Relaxed surfaces of BaB4N5H (Pnma)

Miller indices refer to the conventional cell with roughly a = 4.4 Å, b = 4.6 Å, c = 28.4 Å. A slab's termination, or an adsorbate's site, needn't be the most stable one. Unless it was free, the lattice is the bulk crystal's, which may come from another functional.

A (102) slab (48 B, 12 Ba, 12 H and 60 N atoms), relaxed in PBEsol with the first 47 atoms held:
132
Lattice="4.5223 0 0 0 29.6852 0 0 0 28.1277" pbc="T T F"
N 1.131 21.049 11.842
N 3.392 8.728 12.117
N 1.131 14.467 12.093
N 3.392 2.146 12.368
B 3.392 7.339 12.441
B 1.131 18.251 12.503
N 1.131 23.431 12.57
H 3.392 27.886 12.596
B 3.392 0.728 12.692
Ba 1.131 9.963 12.657
N 1.131 16.843 12.837
Ba 3.392 24.754 12.823
N 3.392 4.529 13.106
B 1.131 20.64 13.243
B 3.392 3.118 13.44
B 1.131 13.994 13.444
N 3.392 27.395 13.524
N 1.131 12.538 13.57
N 1.131 19.226 13.575
N 3.392 6.927 13.847
H 3.392 9.478 13.789
B 1.131 23.057 13.952
N 3.392 0.274 14.085
B 3.392 5.508 14.179
B 1.131 16.389 14.224
N 1.131 21.624 14.318
B 3.392 28.525 14.451
H 1.131 12.419 14.614
N 1.131 14.97 14.556
N 3.392 2.671 14.828
N 3.392 9.36 14.833
N 1.131 24.188 14.88
B 3.392 7.903 14.959
B 1.131 18.779 14.964
B 3.392 1.257 15.161
N 1.131 17.368 15.297
N 3.392 5.054 15.566
Ba 1.131 26.828 15.58
Ba 3.392 11.935 15.746
B 1.131 21.169 15.711
H 1.131 23.696 15.807
N 3.392 28.152 15.833
B 3.392 3.646 15.9
B 1.131 14.558 15.962
N 1.131 19.751 16.035
N 3.392 7.43 16.31
N 1.131 13.169 16.286
Ba 3.392 23.799 7.142
N 3.392 10.197 7.734
Ba 1.131 11.517 7.804
N 1.131 22.542 7.827
N 1.131 16.507 8.015
N 3.392 3.469 8.1
H 3.392 28.959 8.342
B 3.392 9.133 8.503
N 1.131 24.941 8.461
N 1.131 17.734 8.56
B 1.131 19.055 8.672
B 3.392 2.367 8.766
B 1.131 23.609 8.898
N 3.392 5.871 8.972
N 1.131 14.047 9.016
B 1.131 21.709 9.018
B 1.131 15.503 9.071
H 1.131 25.704 9.145
B 3.392 4.486 9.154
N 1.131 20.302 9.345
N 3.392 28.726 9.342
N 3.392 8.334 9.655
H 3.392 10.957 9.717
N 3.392 1.581 9.911
B 3.392 6.848 9.942
H 1.131 13.825 10.029
B 1.131 17.622 10.128
N 1.131 22.737 10.092
B 3.392 0.16 10.231
N 1.131 16.254 10.394
N 3.392 3.994 10.628
N 3.392 10.727 10.733
B 3.392 9.272 10.806
B 1.131 20.046 10.81
Ba 1.131 28.225 10.863
B 3.392 2.606 10.988
N 1.131 18.659 11.128
Ba 3.392 13.37 11.2
N 3.392 6.383 11.373
B 1.131 22.471 11.512
N 3.392 29.451 11.627
B 3.392 4.972 11.686
B 1.131 15.831 11.779
N 3.392 0.853 16.568
B 3.392 6.057 16.575
B 1.131 16.962 16.684
N 1.131 22.131 16.775
B 3.392 29.103 16.876
Ba 1.131 8.673 17.015
N 1.131 15.563 17.019
N 3.392 3.257 17.316
B 1.131 19.332 17.403
Ba 3.392 23.446 17.455
B 3.392 1.843 17.597
B 1.131 12.718 17.66
N 1.131 17.931 17.777
N 1.131 11.292 17.858
N 3.392 5.651 18.004
B 1.131 21.784 18.167
N 3.392 28.744 18.272
B 3.392 4.255 18.407
B 1.131 15.082 18.368
N 1.131 20.339 18.497
B 3.392 6.768 18.815
N 1.131 13.704 18.768
H 1.131 11.031 18.858
N 1.131 22.892 19.047
N 3.392 1.429 19.051
H 3.392 25.78 19.055
B 1.131 17.533 19.197
B 3.392 0.025 19.363
N 3.392 7.944 19.372
B 3.392 27.829 19.429
N 1.131 16.076 19.484
B 1.131 19.568 19.625
B 3.392 2.628 19.719
N 3.392 3.923 19.819
N 3.392 26.478 19.806
Ba 3.392 13.513 20.06
H 1.131 22.692 20.053
N 1.131 18.451 20.299
H 3.392 8.198 20.351
N 3.392 28.859 20.542
B 1.131 15.421 20.696
Ba 1.131 27.565 21.184

A (102) slab (48 B, 12 Ba, 12 H and 60 N atoms), relaxed in PBEsol with the first 47 atoms held:
132
Lattice="4.5223 0 0 0 29.6852 0 0 0 28.1277" pbc="T T F"
N 1.131 21.049 11.842
N 3.392 8.728 12.117
N 1.131 14.467 12.093
N 3.392 2.146 12.368
B 3.392 7.339 12.441
B 1.131 18.251 12.503
N 1.131 23.431 12.57
H 3.392 27.886 12.596
B 3.392 0.728 12.692
Ba 1.131 9.963 12.657
N 1.131 16.843 12.837
Ba 3.392 24.754 12.823
N 3.392 4.529 13.106
B 1.131 20.64 13.243
B 3.392 3.118 13.44
B 1.131 13.994 13.444
N 3.392 27.395 13.524
N 1.131 12.538 13.57
N 1.131 19.226 13.575
N 3.392 6.927 13.847
H 3.392 9.478 13.789
B 1.131 23.057 13.952
N 3.392 0.274 14.085
B 3.392 5.508 14.179
B 1.131 16.389 14.224
N 1.131 21.624 14.318
B 3.392 28.525 14.451
H 1.131 12.419 14.614
N 1.131 14.97 14.556
N 3.392 2.671 14.828
N 3.392 9.36 14.833
N 1.131 24.188 14.88
B 3.392 7.903 14.959
B 1.131 18.779 14.964
B 3.392 1.257 15.161
N 1.131 17.368 15.297
N 3.392 5.054 15.566
Ba 1.131 26.828 15.58
Ba 3.392 11.935 15.746
B 1.131 21.169 15.711
H 1.131 23.696 15.807
N 3.392 28.152 15.833
B 3.392 3.646 15.9
B 1.131 14.558 15.962
N 1.131 19.751 16.035
N 3.392 7.43 16.31
N 1.131 13.169 16.286
Ba 3.392 23.806 7.144
N 3.392 10.192 7.732
Ba 1.131 11.511 7.813
N 1.131 22.544 7.828
N 1.131 16.51 8.016
N 3.392 3.468 8.101
H 3.392 28.957 8.342
B 3.392 9.129 8.502
N 1.131 24.943 8.463
N 1.131 17.736 8.562
B 1.131 19.058 8.671
B 3.392 2.365 8.766
B 1.131 23.611 8.899
N 3.392 5.869 8.972
N 1.131 14.049 9.017
B 1.131 21.711 9.018
B 1.131 15.504 9.072
H 1.131 25.707 9.146
B 3.392 4.484 9.154
N 1.131 20.303 9.345
N 3.392 28.725 9.342
N 3.392 8.332 9.655
H 3.392 10.953 9.712
N 3.392 1.58 9.911
B 3.392 6.847 9.942
H 1.131 13.831 10.032
B 1.131 17.622 10.129
N 1.131 22.738 10.093
B 3.392 0.159 10.231
N 1.131 16.254 10.394
N 3.392 3.994 10.628
N 3.392 10.725 10.729
B 3.392 9.271 10.806
B 1.131 20.046 10.81
Ba 1.131 28.225 10.868
B 3.392 2.606 10.988
N 1.131 18.659 11.127
Ba 3.392 13.366 11.21
N 3.392 6.382 11.373
B 1.131 22.471 11.512
N 3.392 29.45 11.628
B 3.392 4.972 11.686
B 1.131 15.831 11.779
N 3.392 0.853 16.568
B 3.392 6.058 16.576
B 1.131 16.964 16.685
N 1.131 22.131 16.775
B 3.392 29.104 16.876
Ba 1.131 8.67 17.035
N 1.131 15.563 17.017
N 3.392 3.256 17.316
B 1.131 19.331 17.404
Ba 3.392 23.444 17.454
B 3.392 1.843 17.597
B 1.131 12.721 17.663
N 1.131 17.932 17.778
N 1.131 11.296 17.867
N 3.392 5.65 18.004
B 1.131 21.784 18.166
N 3.392 28.744 18.271
B 3.392 4.255 18.407
B 1.131 15.082 18.364
N 1.131 20.34 18.497
B 3.392 6.766 18.819
N 1.131 13.708 18.769
H 1.131 11.039 18.869
N 1.131 22.893 19.046
N 3.392 1.429 19.051
H 3.392 25.779 19.053
B 1.131 17.531 19.201
B 3.392 0.025 19.363
N 3.392 7.945 19.365
B 3.392 27.828 19.428
N 1.131 16.077 19.479
B 1.131 19.569 19.625
B 3.392 2.628 19.719
N 3.392 3.923 19.819
N 3.392 26.477 19.805
Ba 3.392 13.364 20.095
H 1.131 22.694 20.052
H 3.392 8.235 20.334
N 1.131 18.453 20.3
N 3.392 28.857 20.541
B 1.131 15.341 20.637
Ba 1.131 27.567 21.182
